Relaxed structures from a DFT study of Te on Ge's site at the extrinsic stacking fault on (111) in Ge (Fd-3m)

They can include metastable forms, forms that only their symmetry keeps from distorting, and reference structures, such as a clean host or a free molecule. Many lattices were held, and may come from another functional. Learned potentials proposed many of the starting structures, and made any amorphous part.

A periodic cell with the fault and a point defect at one site (167 Ge and 1 Te atoms), relaxed in r2SCAN:
168
Lattice="12.0491 -6.9566 0 0 13.9131 0 0 0 22.9983" pbc="T T T"
Ge 9.997 -3.453 2.381
Ge 4.02 -0.002 2.45
Ge 8.031 0.008 2.438
Ge 12.044 -0.006 2.438
Ge 2.009 3.482 2.449
Ge 6.068 3.503 2.381
Ge 10.049 3.477 2.438
Ge 4.023 6.95 2.438
Ge 8.036 6.964 2.438
Ge 12.047 6.955 2.45
Ge 2.009 10.384 2.381
Ge 6.017 10.433 2.438
Ge 11.995 -4.605 3.194
Ge 4.072 2.35 3.196
Ge 2.01 12.69 3.194
Ge 8.027 -4.631 3.253
Ge 6.029 -1.161 3.256
Ge 10.033 -1.157 3.253
Ge 8.04 2.327 3.253
Ge 2.009 5.801 3.256
Ge 6.035 5.799 3.253
Ge 10.04 5.796 3.256
Ge 0.003 9.266 3.253
Ge 4.015 9.267 3.253
Ge 11.772 -4.477 5.643
Ge 4.293 2.479 5.645
Ge 2.009 12.432 5.643
Ge 6.03 -1.161 5.714
Ge 10.019 -1.144 5.715
Te 2.008 1.159 5.691
Ge 8.058 2.332 5.715
Ge 12.046 2.292 5.716
Ge 2.01 5.802 5.714
Ge 6.048 5.812 5.715
Ge 10.039 5.796 5.714
Ge 4.019 9.248 5.715
Ge 8.008 9.286 5.716
Ge 8.031 -2.318 6.558
Ge 12.033 -2.243 6.599
Ge 6.099 1.138 6.599
Ge 10.04 1.159 6.551
Ge 8.038 4.641 6.559
Ge 11.994 4.585 6.599
Ge 4.035 4.713 6.599
Ge 2.009 8.114 6.558
Ge 6.025 8.115 6.551
Ge 9.968 8.095 6.599
Ge 4.074 11.542 6.598
Ge 2.007 1.158 8.791
Ge 8.032 -2.318 9.039
Ge 10.04 1.159 9.033
Ge 8.034 4.638 9.039
Ge 2.009 8.114 9.038
Ge 6.024 8.115 9.033
Ge 10.05 -5.784 9.07
Ge 12.042 -2.334 9.07
Ge 6.016 1.173 9.07
Ge 4.024 4.623 9.07
Ge 0.016 11.595 9.07
Ge 4 11.595 9.07
Ge 2.007 -1.094 9.837
Ge 0.056 2.285 9.837
Ge 3.958 2.285 9.835
Ge 6.023 -1.16 9.857
Ge 10.037 -1.158 9.859
Ge 8.035 2.32 9.859
Ge 2.007 5.796 9.858
Ge 6.027 5.798 9.859
Ge 10.041 5.797 9.857
Ge -0.001 9.27 9.859
Ge 4.016 9.27 9.859
Ge 8.028 9.277 9.859
Ge 8.032 -4.633 12.313
Ge 12.043 -4.634 12.293
Ge 6.022 -1.157 12.312
Ge 10.037 -1.16 12.313
Ge 4.024 2.323 12.291
Ge 8.036 2.323 12.313
Ge 2.009 5.793 12.313
Ge 6.031 5.797 12.313
Ge 10.046 5.799 12.312
Ge 0.004 9.271 12.313
Ge 4.015 9.271 12.313
Ge 2.009 12.745 12.293
Ge 10.042 -3.478 13.134
Ge 0.009 0.005 13.117
Ge 4.007 0.005 13.117
Ge 8.031 0.002 13.129
Ge 2.008 3.467 13.117
Ge 6.024 3.477 13.133
Ge 10.045 3.478 13.129
Ge -0.001 6.953 13.129
Ge 4.018 6.953 13.129
Ge 8.035 6.959 13.129
Ge 2.009 10.434 13.134
Ge 6.021 10.435 13.129
Ge 10.036 -3.476 15.612
Ge 0.002 0 15.595
Ge 4.015 0 15.595
Ge 8.033 0.001 15.607
Ge 2.009 3.476 15.595
Ge 6.029 3.48 15.612
Ge 10.043 3.477 15.607
Ge -0.001 6.955 15.607
Ge 4.018 6.955 15.607
Ge 8.033 6.957 15.607
Ge 2.008 10.428 15.612
Ge 6.023 10.433 15.607
Ge 8.032 -4.638 16.43
Ge 2.009 -1.16 16.422
Ge 6.022 -1.157 16.417
Ge 10.041 -1.158 16.43
Ge 0.001 2.318 16.422
Ge 4.017 2.318 16.422
Ge 8.036 2.319 16.43
Ge 2.01 5.792 16.417
Ge 6.027 5.798 16.43
Ge 10.045 5.799 16.418
Ge 0 9.273 16.43
Ge 4.018 9.273 16.43
Ge 2.008 -1.159 18.88
Ge 6.02 -1.158 18.87
Ge 10.042 -1.158 18.885
Ge 0.002 2.317 18.88
Ge 4.016 2.317 18.88
Ge 8.034 2.317 18.885
Ge 12.048 2.317 18.886
Ge 2.008 5.79 18.87
Ge 6.025 5.798 18.885
Ge 10.046 5.799 18.871
Ge 4.019 9.274 18.885
Ge 8.031 9.274 18.886
Ge 10.043 -5.799 19.696
Ge 4.017 -2.318 19.696
Ge 8.025 -2.314 19.685
Ge 2.009 1.159 19.704
Ge 6.024 1.158 19.696
Ge 10.042 1.159 19.706
Ge 0.003 4.636 19.696
Ge 4.016 4.636 19.696
Ge 8.042 4.642 19.685
Ge 2.009 8.105 19.685
Ge 6.025 8.115 19.706
Ge 0.001 11.595 19.696
Ge 8.015 -2.309 22.137
Ge 8.052 4.648 22.137
Ge 2.009 8.094 22.137
Ge 10.042 -5.796 22.154
Ge 4.015 -2.319 22.154
Ge 2.009 1.159 22.164
Ge 6.025 1.16 22.154
Ge 10.041 1.159 22.162
Ge 0 4.636 22.154
Ge 4.018 4.636 22.154
Ge 6.025 8.115 22.162
Ge 0.002 11.594 22.154
Ge 10.02 -3.466 22.936
Ge 6.047 3.491 22.936
Ge 2.009 10.409 22.936
Ge 6.021 -3.478 22.976
Ge 0.001 -0.001 22.984
Ge 4.018 -0.001 22.984
Ge 8.031 0.003 22.976
Ge 2.009 3.479 22.983
Ge 10.046 3.479 22.976
Ge 0 6.952 22.976
Ge 4.019 6.952 22.976
Ge 8.037 6.959 22.976

A periodic cell with the fault and a point defect at one site (167 Ge and 1 Te atoms), relaxed in r2SCAN:
168
Lattice="12.0491 -6.9566 0 0 13.9131 0 0 0 22.9983" pbc="T T T"
Ge 6.026 -3.469 2.424
Ge 10.033 -3.467 2.419
Ge 4.048 0.049 2.43
Ge 8.035 0.006 2.436
Ge 2.067 3.48 2.431
Ge 6.028 3.479 2.422
Ge 10.045 3.474 2.431
Ge 0.009 6.952 2.424
Ge 4.023 6.954 2.436
Ge 8.031 6.961 2.432
Ge 12.042 6.952 2.432
Ge 2.014 10.421 2.419
Ge 8.026 -4.633 3.244
Ge 10.046 -1.153 3.249
Ge 2.038 -1.149 3.182
Ge 0.024 2.338 3.182
Ge 0.002 9.266 3.243
Ge 4.025 9.275 3.249
Ge 6.028 -1.156 3.254
Ge 4.055 2.34 3.329
Ge 8.035 2.326 3.253
Ge 2.013 5.797 3.254
Ge 6.032 5.794 3.253
Ge 10.036 5.793 3.251
Ge 11.801 -4.481 5.615
Ge 2.02 12.459 5.615
Ge 10.021 -1.164 5.71
Ge 6.051 -1.107 5.713
Ge 12.017 2.228 5.699
Ge 8.025 2.315 5.711
Ge 2.067 5.792 5.714
Ge 6.018 5.791 5.711
Ge 10.042 5.797 5.708
Ge 4.004 9.259 5.71
Ge 7.939 9.291 5.699
Ge 3.809 2.198 5.79
Ge 8.021 -2.318 6.536
Ge 10.008 1.136 6.537
Ge 5.975 1.225 6.494
Ge 12.003 4.524 6.519
Ge 4.049 4.561 6.494
Ge 8.032 4.637 6.522
Ge 2.004 8.104 6.536
Ge 5.988 8.098 6.537
Ge 9.921 8.132 6.519
Ge 4.096 -2.342 6.554
Ge 0.02 4.718 6.554
Te 1.229 0.709 6.895
Ge 10.047 -5.792 9.001
Ge 4.038 -2.315 9.033
Ge 8.041 -2.314 9.014
Ge 6.066 1.158 8.972
Ge 10.056 1.161 9.015
Ge 8.04 4.641 9.002
Ge 0.014 4.653 9.033
Ge 4.036 4.673 8.972
Ge 2.018 8.119 9.014
Ge 6.035 8.127 9.015
Ge 0.008 11.595 9.001
Ge 2.043 1.178 9.332
Ge 8.042 -4.629 9.839
Ge 10.045 -1.153 9.842
Ge 6.043 -1.144 9.84
Ge 8.049 2.324 9.831
Ge 4.118 2.377 9.841
Ge 2.031 5.804 9.84
Ge 6.037 5.807 9.831
Ge 10.049 5.801 9.821
Ge 0.013 9.278 9.838
Ge 4.024 9.274 9.842
Ge 12.009 -4.607 9.905
Ge 2.015 12.702 9.904
Ge 8.034 -4.632 12.294
Ge 12.035 -4.618 12.347
Ge 6.038 -1.154 12.294
Ge 10.047 -1.156 12.297
Ge 4.036 2.329 12.303
Ge 8.041 2.326 12.286
Ge 2.02 5.805 12.294
Ge 6.035 5.801 12.286
Ge 10.051 5.802 12.281
Ge 0.006 9.273 12.294
Ge 4.023 9.278 12.297
Ge 2.019 12.73 12.347
Ge 6.028 -3.474 13.117
Ge 10.024 -3.465 13.145
Ge 0.003 0.001 13.122
Ge 4.03 0.004 13.118
Ge 8.042 0.01 13.116
Ge 2.02 3.487 13.119
Ge 6.042 3.488 13.126
Ge 10.049 3.483 13.11
Ge 0.006 6.956 13.118
Ge 4.03 6.959 13.117
Ge 8.041 6.96 13.11
Ge 2.012 10.412 13.144
Ge 6.03 -3.474 15.597
Ge 10.039 -3.47 15.617
Ge 0.005 0.002 15.599
Ge 4.024 0.005 15.598
Ge 8.04 0.006 15.596
Ge 2.017 3.482 15.598
Ge 6.037 3.485 15.603
Ge 10.05 3.483 15.591
Ge 0.007 6.957 15.597
Ge 4.026 6.959 15.596
Ge 8.042 6.961 15.591
Ge 2.015 10.428 15.617
Ge 8.034 -4.636 16.425
Ge 2.016 -1.157 16.418
Ge 6.033 -1.154 16.417
Ge 10.047 -1.15 16.426
Ge 0.007 2.324 16.418
Ge 4.027 2.324 16.42
Ge 8.045 2.324 16.419
Ge 2.018 5.801 16.418
Ge 6.035 5.805 16.419
Ge 10.048 5.801 16.416
Ge 0.003 9.275 16.425
Ge 4.028 9.275 16.426
Ge 8.036 -4.636 18.881
Ge 2.015 -1.155 18.875
Ge 6.03 -1.154 18.874
Ge 10.048 -1.154 18.882
Ge 0.007 2.322 18.875
Ge 4.025 2.323 18.877
Ge 8.042 2.324 18.876
Ge 2.016 5.799 18.874
Ge 6.035 5.802 18.876
Ge 10.05 5.802 18.871
Ge 0.004 9.277 18.881
Ge 4.025 9.278 18.882
Ge 10.049 -5.794 19.693
Ge 4.023 -2.314 19.693
Ge 8.038 -2.314 19.692
Ge 2.016 1.164 19.695
Ge 6.035 1.165 19.692
Ge 10.046 1.164 19.701
Ge 0.008 4.641 19.693
Ge 4.026 4.643 19.692
Ge 8.046 4.644 19.689
Ge 2.015 8.117 19.692
Ge 6.032 8.118 19.701
Ge 0.007 11.599 19.693
Ge 8.035 -2.311 22.149
Ge 6.035 1.168 22.149
Ge 4.029 4.641 22.149
Ge 8.044 4.644 22.144
Ge 2.016 8.113 22.149
Ge 10.047 -5.795 22.152
Ge 4.021 -2.311 22.15
Ge 2.02 1.166 22.154
Ge 10.047 1.163 22.158
Ge 0.01 4.637 22.151
Ge 6.031 8.119 22.158
Ge 0.006 11.598 22.151
Ge 6.027 -3.472 22.966
Ge 10.043 -3.472 22.96
Ge 0.011 0.006 22.969
Ge 4.029 0.009 22.972
Ge 8.038 0.005 22.975
Ge 2.023 3.484 22.972
Ge 6.041 3.487 22.967
Ge 10.048 3.483 22.971
Ge 0.007 6.955 22.966
Ge 4.024 6.958 22.975
Ge 8.041 6.959 22.972
Ge 2.015 10.433 22.959

A periodic cell with the fault and a point defect at one site (167 Ge and 1 Te atoms), relaxed in r2SCAN:
168
Lattice="12.0491 -6.9566 0 0 13.9131 0 0 0 22.9983" pbc="T T T"
Ge 6.03 -3.48 2.426
Ge 10.028 -3.465 2.404
Ge 4.034 -0.005 2.426
Ge 8.039 0.003 2.424
Ge 2.013 3.496 2.426
Ge 6.051 3.492 2.403
Ge 10.047 3.476 2.426
Ge 0.002 6.961 2.426
Ge 4.024 6.96 2.424
Ge 8.034 6.962 2.426
Ge 12.039 6.95 2.429
Ge 2.013 10.416 2.405
Ge 12.038 -4.626 3.199
Ge 6.04 -1.163 3.247
Ge 10.046 -1.156 3.247
Ge 4.04 2.332 3.192
Ge 8.039 2.319 3.249
Ge 2.013 5.812 3.247
Ge 6.029 5.801 3.249
Ge 10.034 5.792 3.246
Ge 4.023 9.277 3.247
Ge 2.013 12.737 3.199
Ge 8.039 -4.635 3.251
Ge 0.006 9.278 3.251
Ge 11.822 -4.495 5.625
Ge 4.262 2.459 5.618
Ge 2.019 12.486 5.626
Ge 8.021 -4.627 5.708
Ge 6.041 -1.16 5.701
Ge 10.029 -1.137 5.701
Ge 8.066 2.327 5.705
Ge 2.017 5.81 5.701
Ge 6.049 5.82 5.704
Ge 10.041 5.796 5.699
Ge 0.005 9.258 5.708
Ge 4.031 9.252 5.701
Ge 8.048 -2.316 6.537
Ge 6.092 1.15 6.55
Te 2.018 1.165 6.539
Ge 10.048 1.161 6.546
Ge 8.035 4.638 6.536
Ge 4.043 4.7 6.55
Ge 2.019 8.126 6.537
Ge 6.03 8.121 6.546
Ge 12.037 -2.253 6.551
Ge 12.015 4.601 6.55
Ge 9.993 8.104 6.55
Ge 4.069 11.55 6.552
Ge 8.039 -2.318 9.017
Ge 6.04 1.16 9.026
Ge 10.042 1.159 9.025
Ge 4.025 4.65 9.026
Ge 8.034 4.637 9.017
Ge 12.044 4.629 9.028
Ge -0.001 4.652 9.028
Ge 2.013 8.12 9.017
Ge 6.026 8.116 9.025
Ge 10.032 8.115 9.028
Ge 4.029 11.585 9.028
Ge 2.006 1.157 9.311
Ge 6.034 -1.16 9.847
Ge 2.013 5.804 9.847
Ge 10.04 5.795 9.848
Ge 8.027 -4.632 9.851
Ge 12.007 -4.61 9.88
Ge 10.037 -1.155 9.853
Ge 4.06 2.343 9.877
Ge 8.042 2.325 9.852
Ge 6.036 5.801 9.852
Ge 0.003 9.266 9.851
Ge 4.02 9.268 9.853
Ge 2.012 12.702 9.88
Ge 8.035 -4.633 12.304
Ge 12.04 -4.627 12.326
Ge 6.032 -1.158 12.302
Ge 10.045 -1.154 12.304
Ge 4.035 2.329 12.325
Ge 8.041 2.324 12.303
Ge 2.014 5.801 12.302
Ge 6.033 5.8 12.303
Ge 10.046 5.799 12.303
Ge 0.006 9.274 12.304
Ge 4.024 9.275 12.304
Ge 2.014 12.739 12.326
Ge 6.029 -3.476 13.122
Ge 10.032 -3.465 13.139
Ge 0.006 0.003 13.119
Ge 4.024 0.002 13.119
Ge 8.039 0.005 13.121
Ge 2.014 3.482 13.119
Ge 6.045 3.489 13.139
Ge 10.049 3.48 13.121
Ge 0.005 6.959 13.121
Ge 4.025 6.958 13.12
Ge 8.039 6.962 13.121
Ge 2.016 10.419 13.139
Ge 6.024 -3.478 15.6
Ge 10.035 -3.475 15.614
Ge 0.002 0 15.598
Ge 4.017 0 15.598
Ge 8.034 0.001 15.6
Ge 2.009 3.478 15.598
Ge 6.031 3.481 15.613
Ge 10.043 3.478 15.6
Ge 0 6.955 15.6
Ge 4.018 6.956 15.599
Ge 8.034 6.957 15.6
Ge 2.008 10.427 15.614
Ge 2.01 -1.161 16.42
Ge 6.026 -1.158 16.414
Ge 10.041 -1.156 16.426
Ge 0 2.32 16.421
Ge 4.018 2.319 16.42
Ge 8.038 2.319 16.425
Ge 12.048 2.316 16.425
Ge 2.011 5.797 16.414
Ge 6.027 5.801 16.425
Ge 10.044 5.798 16.414
Ge 4.02 9.273 16.426
Ge 8.03 9.275 16.425
Ge 8.033 -4.639 18.879
Ge 2.01 -1.159 18.877
Ge 6.025 -1.156 18.868
Ge 10.044 -1.156 18.879
Ge 0.002 2.32 18.877
Ge 4.019 2.32 18.876
Ge 8.037 2.319 18.879
Ge 2.012 5.795 18.867
Ge 6.027 5.8 18.879
Ge 10.047 5.8 18.867
Ge 0 9.276 18.879
Ge 4.021 9.276 18.879
Ge 10.044 -5.797 19.689
Ge 4.021 -2.317 19.688
Ge 8.032 -2.315 19.682
Ge 2.011 1.161 19.693
Ge 6.027 1.16 19.688
Ge 10.044 1.161 19.697
Ge 0.005 4.64 19.688
Ge 4.019 4.639 19.688
Ge 8.041 4.642 19.682
Ge 2.011 8.113 19.682
Ge 6.027 8.117 19.697
Ge 0.002 11.597 19.689
Ge 10.044 -5.794 22.144
Ge 4.024 -2.317 22.144
Ge 8.031 -2.313 22.135
Ge 6.032 1.162 22.143
Ge 0.005 4.642 22.144
Ge 4.023 4.642 22.143
Ge 8.047 4.646 22.135
Ge 2.013 8.111 22.135
Ge 0.005 11.594 22.144
Ge 2.013 1.162 22.151
Ge 10.046 1.162 22.151
Ge 6.03 8.119 22.151
Ge 10.039 -3.469 22.944
Ge 6.041 3.487 22.944
Ge 2.016 10.428 22.944
Ge 6.031 -3.475 22.965
Ge 0.005 0.002 22.964
Ge 4.025 0.003 22.962
Ge 8.038 0.002 22.963
Ge 2.015 3.483 22.962
Ge 10.048 3.481 22.965
Ge 0.007 6.96 22.965
Ge 4.022 6.96 22.963
Ge 8.039 6.96 22.965

A periodic cell with the fault and a point defect at one site (167 Ge and 1 Te atoms), relaxed in r2SCAN:
168
Lattice="12.0491 -6.9566 0 0 13.9131 0 0 0 22.9983" pbc="T T T"
Ge 12.02 -6.909 2.428
Ge 10.039 -3.477 2.42
Ge 4.026 -0.005 2.43
Ge 8.036 0.004 2.429
Ge 12.044 -0.003 2.434
Ge 1.952 3.48 2.428
Ge 6.034 3.489 2.416
Ge 10.041 3.488 2.42
Ge 4.009 6.951 2.42
Ge 8.033 6.963 2.433
Ge 2.004 10.421 2.416
Ge 6.023 10.431 2.429
Ge 6.033 -1.163 3.249
Ge 3.996 2.339 3.181
Ge 8.043 2.324 3.24
Ge 12.043 2.32 3.246
Ge 6.022 5.804 3.246
Ge 4.018 9.265 3.24
Ge 1.982 12.763 3.18
Ge 8.033 -4.63 3.251
Ge 12.014 -4.616 3.327
Ge 10.036 -1.163 3.252
Ge 2.005 5.797 3.251
Ge 10.041 5.801 3.251
Ge 4.265 2.476 5.613
Ge 1.995 12.461 5.613
Ge 8.043 -4.641 5.709
Ge 6.021 -1.16 5.706
Ge 10.048 -1.165 5.711
Ge 8.128 2.333 5.695
Ge 1.947 5.792 5.711
Ge 6.043 5.793 5.708
Ge 10.013 5.849 5.711
Ge 4.052 9.183 5.695
Ge 0.015 9.262 5.708
Ge 0.209 2.199 5.788
Ge 10.094 -5.732 6.491
Ge 12.018 -2.396 6.492
Ge 8.033 -2.32 6.518
Ge 10.082 1.144 6.535
Ge 6.146 1.175 6.517
Ge 8.044 4.637 6.532
Ge 2.016 8.103 6.532
Ge 6.062 8.092 6.535
Ge 4.062 11.479 6.516
Ge 11.969 4.616 6.552
Ge 3.995 4.718 6.551
Te 2.79 0.708 6.892
Ge 8.026 -2.316 8.999
Ge 12.032 -2.284 8.97
Ge 6.02 1.165 8.999
Ge 10.031 1.171 9.012
Ge 8.026 4.642 9.011
Ge 12.029 4.641 9.031
Ge 4.003 4.654 9.031
Ge 2 8.119 9.011
Ge 6.011 8.119 9.012
Ge 10.002 8.114 8.969
Ge 4.01 11.595 8.998
Ge 1.976 1.178 9.33
Ge 11.948 -4.58 9.839
Ge 6.017 -1.156 9.818
Ge 10.028 -1.15 9.828
Ge 8.022 2.327 9.836
Ge 12.04 2.317 9.84
Ge 1.986 5.804 9.838
Ge 6.021 5.804 9.839
Ge 10.023 5.812 9.837
Ge 4.003 9.279 9.836
Ge 8.017 9.28 9.828
Ge 4.057 2.35 9.903
Ge 2.001 12.701 9.902
Ge 8.029 -4.632 12.284
Ge 12.035 -4.629 12.3
Ge 6.018 -1.155 12.278
Ge 10.034 -1.157 12.284
Ge 4.036 2.338 12.345
Ge 8.035 2.323 12.291
Ge 12.046 2.32 12.295
Ge 2 5.804 12.292
Ge 6.022 5.801 12.295
Ge 10.032 5.802 12.292
Ge 4.015 9.273 12.291
Ge 2.002 12.729 12.344
Ge 6.02 -3.475 13.107
Ge 10.027 -3.47 13.123
Ge 4.016 0 13.12
Ge 8.026 0.002 13.108
Ge 12.038 0.001 13.114
Ge 2 3.486 13.117
Ge 6.044 3.492 13.143
Ge 10.039 3.482 13.115
Ge 4.012 6.956 13.115
Ge 8.026 6.965 13.114
Ge 12.038 6.959 13.116
Ge 2.006 10.411 13.142
Ge 12.043 -6.953 15.595
Ge 6.018 -3.474 15.589
Ge 10.031 -3.473 15.6
Ge 4.014 0.001 15.597
Ge 8.026 0.003 15.589
Ge 12.042 0.001 15.594
Ge 2.001 3.48 15.596
Ge 6.028 3.485 15.615
Ge 10.038 3.482 15.595
Ge 4.011 6.957 15.595
Ge 8.027 6.961 15.594
Ge 2.004 10.427 15.614
Ge 8.024 -4.634 16.417
Ge 12.042 -4.634 16.418
Ge 2.004 -1.158 16.416
Ge 6.021 -1.157 16.415
Ge 10.034 -1.154 16.416
Ge 4.013 2.322 16.416
Ge 8.035 2.319 16.422
Ge 12.041 2.317 16.423
Ge 2.002 5.8 16.415
Ge 6.022 5.805 16.423
Ge 10.036 5.801 16.415
Ge 4.018 9.274 16.422
Ge 8.024 -4.633 18.873
Ge 12.042 -4.635 18.875
Ge 2.003 -1.156 18.873
Ge 6.017 -1.156 18.87
Ge 10.033 -1.155 18.873
Ge 4.01 2.321 18.873
Ge 8.031 2.32 18.879
Ge 12.042 2.32 18.879
Ge 2.001 5.798 18.872
Ge 6.019 5.802 18.879
Ge 10.037 5.802 18.872
Ge 4.014 9.276 18.878
Ge 10.034 -5.793 19.69
Ge 4.012 -2.315 19.69
Ge 8.023 -2.313 19.686
Ge 12.042 -2.315 19.69
Ge 2.003 1.163 19.693
Ge 6.019 1.162 19.69
Ge 10.037 1.16 19.699
Ge 4.011 4.639 19.69
Ge 8.03 4.642 19.688
Ge 12.045 4.642 19.69
Ge 2.004 8.117 19.688
Ge 6.022 8.12 19.699
Ge 10.033 -5.789 22.147
Ge 4.012 -2.316 22.149
Ge 8.024 -2.314 22.141
Ge 12.038 -2.316 22.147
Ge 6.02 1.161 22.149
Ge 4.008 4.636 22.148
Ge 8.033 4.646 22.145
Ge 12.046 4.644 22.148
Ge 2.002 8.111 22.146
Ge 1.998 1.165 22.152
Ge 10.036 1.161 22.155
Ge 6.02 8.119 22.155
Ge 12.039 -6.949 22.97
Ge 6.02 -3.473 22.969
Ge 10.027 -3.469 22.964
Ge 4.009 0.005 22.967
Ge 8.027 0.002 22.969
Ge 12.044 0.001 22.973
Ge 1.997 3.483 22.969
Ge 6.026 3.484 22.956
Ge 10.041 3.484 22.963
Ge 4.012 6.954 22.963
Ge 8.03 6.962 22.972
Ge 2.004 10.431 22.956

A periodic cell with the fault and a point defect at one site (167 Ge and 1 Te atoms), relaxed in r2SCAN:
168
Lattice="12.0491 -6.9566 0 0 13.9131 0 0 0 22.9983" pbc="T T T"
Ge 10.035 -3.48 2.429
Ge 4.017 -0.03 2.416
Ge 8.04 -0.007 2.432
Ge 12.045 -0.005 2.424
Ge 1.982 3.493 2.415
Ge 6.077 3.508 2.409
Ge 10.056 3.483 2.43
Ge 4.014 6.966 2.432
Ge 8.045 6.966 2.43
Ge 12.046 6.954 2.436
Ge 2.004 10.43 2.429
Ge 6.018 10.434 2.424
Ge 4.044 2.335 3.089
Ge 8.055 2.313 3.242
Ge 6.031 5.819 3.242
Ge 8.02 -4.63 3.253
Ge 12.041 -4.639 3.252
Ge 6.033 -1.162 3.251
Ge 10.045 -1.167 3.259
Ge 2.01 5.805 3.251
Ge 10.04 5.796 3.269
Ge 0.001 9.26 3.253
Ge 4.012 9.282 3.259
Ge 2.003 12.747 3.252
Ge 12.004 -4.605 5.7
Ge 6.021 -1.19 5.71
Ge 10.02 -1.182 5.719
Ge 8.072 2.349 5.696
Ge 12.007 2.26 5.71
Ge 1.98 5.809 5.71
Ge 6.07 5.815 5.697
Ge 10.067 5.812 5.729
Ge 3.986 9.268 5.719
Ge 7.959 9.268 5.71
Ge 2.014 12.698 5.7
Te 3.851 2.223 5.768
Ge 9.987 -5.759 6.512
Ge 8.021 -2.339 6.546
Ge 10.02 1.118 6.547
Ge 8.057 4.652 6.545
Ge 1.985 8.116 6.546
Ge 5.977 8.117 6.547
Ge 0.006 11.529 6.512
Ge 12.037 -2.313 6.557
Ge 6.16 1.107 6.577
Ge 4.038 4.78 6.577
Ge 4.016 11.58 6.556
Ge 0.984 0.568 6.988
Ge 10.075 -5.789 8.99
Ge 4.013 -2.312 9.037
Ge 8.038 -2.321 9.023
Ge 10.059 1.159 9.025
Ge 0.004 4.631 9.037
Ge 8.047 4.647 9.023
Ge 2.009 8.122 9.023
Ge 6.033 8.131 9.025
Ge 0.024 11.62 8.99
Ge 2.013 1.162 9.079
Ge 6.053 1.163 9.051
Ge 4.034 4.661 9.05
Ge 8.058 -4.642 9.833
Ge 6.031 -1.167 9.844
Ge 10.044 -1.158 9.842
Ge 4.04 2.332 9.837
Ge 8.06 2.329 9.845
Ge 2.004 5.807 9.844
Ge 6.046 5.815 9.846
Ge 10.063 5.81 9.819
Ge 0.009 9.3 9.833
Ge 4.019 9.278 9.842
Ge 2.014 -1.153 9.889
Ge 0.008 2.321 9.888
Ge 8.034 -4.633 12.29
Ge 12.036 -4.624 12.327
Ge 6.03 -1.156 12.3
Ge 10.043 -1.159 12.297
Ge 4.031 2.327 12.298
Ge 8.041 2.326 12.301
Ge 2.014 5.8 12.3
Ge 6.035 5.801 12.301
Ge 10.051 5.803 12.279
Ge 0.005 9.274 12.29
Ge 4.018 9.277 12.297
Ge 2.013 12.736 12.327
Ge 6.026 -3.478 13.116
Ge 10.03 -3.471 13.136
Ge 0.003 0.002 13.121
Ge 4.02 0.003 13.117
Ge 8.038 0.005 13.116
Ge 2.012 3.48 13.117
Ge 6.034 3.484 13.126
Ge 10.051 3.486 13.112
Ge 0.001 6.958 13.116
Ge 4.023 6.959 13.116
Ge 8.044 6.961 13.113
Ge 2.009 10.422 13.136
Ge 6.026 -3.477 15.596
Ge 10.037 -3.473 15.61
Ge 0 0 15.597
Ge 4.021 0.004 15.596
Ge 8.036 0.003 15.596
Ge 2.014 3.48 15.596
Ge 6.034 3.483 15.603
Ge 10.046 3.482 15.593
Ge 0.002 6.957 15.596
Ge 4.021 6.957 15.596
Ge 8.039 6.959 15.593
Ge 2.011 10.428 15.609
Ge 8.032 -4.637 16.422
Ge 2.011 -1.158 16.415
Ge 6.028 -1.157 16.416
Ge 10.043 -1.154 16.423
Ge 0.003 2.321 16.415
Ge 4.023 2.322 16.419
Ge 8.042 2.321 16.418
Ge 2.012 5.798 16.416
Ge 6.031 5.803 16.418
Ge 10.045 5.799 16.418
Ge 0 9.275 16.422
Ge 4.022 9.274 16.423
Ge 8.033 -4.639 18.878
Ge 2.01 -1.158 18.871
Ge 6.026 -1.159 18.873
Ge 10.041 -1.156 18.878
Ge 0.002 2.319 18.871
Ge 4.02 2.32 18.876
Ge 8.039 2.32 18.875
Ge 2.01 5.797 18.873
Ge 6.029 5.801 18.875
Ge 10.045 5.799 18.873
Ge 0 9.275 18.878
Ge 4.02 9.273 18.878
Ge 10.044 -5.796 19.692
Ge 4.017 -2.318 19.688
Ge 8.033 -2.318 19.691
Ge 2.011 1.161 19.691
Ge 6.03 1.161 19.689
Ge 10.043 1.161 19.699
Ge 0.002 4.637 19.688
Ge 4.021 4.64 19.689
Ge 8.039 4.64 19.688
Ge 2.01 8.115 19.691
Ge 6.027 8.117 19.699
Ge 0.003 11.596 19.692
Ge 8.031 -2.318 22.148
Ge 12.043 -2.321 22.144
Ge 2.006 1.157 22.149
Ge 6.031 1.158 22.148
Ge 4.019 4.644 22.148
Ge 8.044 4.644 22.144
Ge 2.009 8.113 22.148
Ge 4.012 11.589 22.145
Ge 10.044 -5.796 22.15
Ge 10.044 1.16 22.155
Ge 6.027 8.117 22.156
Ge 0.003 11.596 22.15
Ge 6.034 3.483 22.95
Ge 6.021 -3.474 22.966
Ge 10.036 -3.479 22.97
Ge 0 -0.001 22.976
Ge 4.019 -0.001 22.955
Ge 8.037 -0.001 22.971
Ge 2.01 3.48 22.955
Ge 10.046 3.48 22.971
Ge 0.002 6.951 22.966
Ge 4.018 6.96 22.971
Ge 8.038 6.96 22.971
Ge 2.006 10.429 22.97
